Relaxed structures: Cmcm CsCuO(010) on P63/mmc WSe2(0001)

2 cells of CsCuO(010) on 6 of WSe2(0001), with [100] along [1-100]; the film is strained by +0.7% and −4.9% in the plane and +4.0% along its normal. The learned potential PET-MAD placed the film on the substrate, for up to three pairs of terminations. DFT then relaxed up to 6 Å on each side of the interface, with the rest of the substrate held and the rest of the film rigid, and the same atoms of each slab alone.

The interface (20 Cs, 20 Cu, 20 O, 48 Se and 24 W atoms), relaxed in r2SCAN+rVV10:
132
Lattice="0 5.7146 0 -9.8979 0 0 0 0 67.2" pbc="T T F"
Se -8.242 0.946 7.694
Se -4.942 0.946 7.694
Se -1.643 0.946 7.694
Se -9.892 3.803 7.694
Se -6.592 3.803 7.694
Se -3.293 3.803 7.694
W -9.894 1.898 9.358
W -6.595 1.898 9.358
W -3.296 1.898 9.358
W -8.245 4.755 9.358
W -4.945 4.755 9.358
W -1.646 4.755 9.358
Se -8.245 0.945 11.018
Se -4.945 0.945 11.018
Se -1.646 0.945 11.018
Se -9.894 3.803 11.018
Se -6.595 3.803 11.018
Se -3.296 3.803 11.018
Se -6.599 1.905 14.335
Se -3.299 1.905 14.335
Se 0 1.905 14.335
Se -8.248 4.762 14.335
Se -4.949 4.762 14.335
Se -1.65 4.762 14.335
W -8.248 0.952 16.001
W -4.949 0.952 16.001
W -1.65 0.952 16.001
W -6.599 3.81 16.001
W -3.299 3.81 16.001
W 0 3.81 16.001
Se -6.599 1.905 17.667
Se -3.299 1.905 17.667
Se 0 1.905 17.667
Se -8.248 4.762 17.667
Se -4.949 4.762 17.667
Se -1.65 4.762 17.667
Se -8.248 0.952 20.876
Se -4.949 0.952 20.876
Se -1.65 0.952 20.876
Se -6.599 3.81 20.876
Se -3.299 3.81 20.876
Se 0 3.81 20.876
W -6.599 1.905 22.542
W -3.299 1.905 22.542
W 0 1.905 22.542
W -8.248 4.762 22.542
W -4.949 4.762 22.542
W -1.65 4.762 22.542
Se -8.248 0.952 24.209
Se -4.949 0.952 24.209
Se -1.65 0.952 24.209
Se -6.599 3.81 24.209
Se -3.299 3.81 24.209
Se 0 3.81 24.209
Se -6.607 1.889 27.478
Se -3.307 1.893 27.475
Se -0.007 1.889 27.478
Se -8.256 4.749 27.475
Se -4.957 4.747 27.475
Se -1.657 4.747 27.475
W -8.256 0.935 29.15
W -4.955 0.937 29.145
W -1.66 0.937 29.145
W -6.608 3.796 29.146
W -3.307 3.797 29.147
W -0.006 3.796 29.146
Se -6.6 1.891 30.812
Se -3.307 1.895 30.812
Se -0.015 1.891 30.811
Se -8.256 4.741 30.815
Se -4.962 4.747 30.812
Se -1.653 4.747 30.812
Cs -8.265 0.932 34.111
Cs -3.32 5.679 34.129
O -3.329 2.743 34.944
O -8.277 3.873 34.946
Cu -4.581 3.023 36.193
Cu -2.077 3.025 36.193
Cu -9.528 3.571 36.192
Cu -7.027 3.57 36.193
O -5.806 3.285 37.501
O -0.852 3.29 37.501
Cs -5.793 0.43 38.211
Cs -0.851 0.434 38.21
Cs -8.271 3.286 39.509
Cs -3.322 3.286 39.509
O -8.273 0.428 40.158
O -3.324 0.428 40.158
Cu -9.507 0.431 41.495
Cu -7.034 0.427 41.489
Cu -4.558 0.431 41.495
Cu -2.085 0.427 41.489
O -5.798 0.429 42.824
O -0.849 0.429 42.824
Cs -5.796 3.286 43.471
Cs -0.847 3.286 43.471
Cs -8.271 0.429 44.821
Cs -3.322 0.429 44.821
O -8.273 3.285 45.47
O -3.324 3.285 45.47
Cu -9.507 3.288 46.806
Cu -7.034 3.284 46.8
Cu -4.558 3.288 46.806
Cu -2.085 3.284 46.8
O -5.798 3.287 48.136
O -0.849 3.287 48.136
Cs -5.796 0.429 48.783
Cs -0.847 0.429 48.783
Cs -8.271 3.286 50.133
Cs -3.322 3.286 50.133
O -8.273 0.428 50.782
O -3.324 0.428 50.782
Cu -9.507 0.431 52.118
Cu -7.034 0.427 52.112
Cu -4.558 0.431 52.118
Cu -2.085 0.427 52.112
O -5.798 0.429 53.448
O -0.849 0.429 53.448
Cs -5.796 3.286 54.095
Cs -0.847 3.286 54.095
Cs -8.275 0.43 55.374
Cs -3.326 0.43 55.374
O -8.275 3.28 56.097
O -3.326 3.28 56.097
Cu -9.503 3.3 57.436
Cu -7.04 3.297 57.428
Cu -4.554 3.3 57.436
Cu -2.091 3.297 57.428
O -5.8 3.314 58.732
O -0.851 3.314 58.732
Cs -5.818 0.445 59.489
Cs -0.869 0.445 59.489

The strained slab of Cmcm CsCuO(010) alone (20 Cs, 20 Cu and 20 O atoms), relaxed in r2SCAN+rVV10:
60
Lattice="0 5.7146 0 -9.8979 0 0 0 0 38.4" pbc="T T F"
Cs -3.426 1.117 6.665
Cs -8.361 5.45 6.663
O -8.177 2.473 7.331
O -3.224 4.102 7.333
Cu -6.912 2.893 8.543
Cu -1.963 3.673 8.546
Cu -9.444 2.847 8.562
Cu -4.494 3.723 8.559
O -5.708 3.3 9.837
O -0.761 3.259 9.842
Cs -5.805 0.43 10.621
Cs -0.854 0.414 10.62
Cs -8.265 3.276 11.892
Cs -3.316 3.276 11.892
O -8.267 0.418 12.541
O -3.318 0.418 12.541
Cu -9.501 0.421 13.877
Cu -7.028 0.417 13.871
Cu -4.552 0.421 13.877
Cu -2.079 0.417 13.871
O -5.792 0.419 15.207
O -0.843 0.419 15.207
Cs -5.791 3.276 15.854
Cs -0.842 3.276 15.854
Cs -8.265 0.419 17.204
Cs -3.316 0.419 17.204
O -8.267 3.275 17.853
O -3.318 3.275 17.853
Cu -9.501 3.278 19.189
Cu -7.028 3.274 19.183
Cu -4.552 3.278 19.189
Cu -2.079 3.274 19.183
O -5.792 3.276 20.519
O -0.843 3.276 20.519
Cs -5.791 0.419 21.166
Cs -0.842 0.419 21.166
Cs -8.265 3.276 22.516
Cs -3.316 3.276 22.516
O -8.267 0.418 23.165
O -3.318 0.418 23.165
Cu -9.501 0.421 24.501
Cu -7.028 0.417 24.495
Cu -4.552 0.421 24.501
Cu -2.079 0.417 24.495
O -5.792 0.419 25.831
O -0.843 0.419 25.831
Cs -5.791 3.276 26.478
Cs -0.842 3.276 26.478
Cs -8.27 0.42 27.757
Cs -3.321 0.42 27.757
O -8.27 3.27 28.48
O -3.321 3.27 28.48
Cu -9.497 3.29 29.819
Cu -7.035 3.287 29.811
Cu -4.548 3.29 29.819
Cu -2.086 3.287 29.811
O -5.794 3.304 31.115
O -0.845 3.304 31.115
Cs -5.812 0.434 31.872
Cs -0.864 0.434 31.872
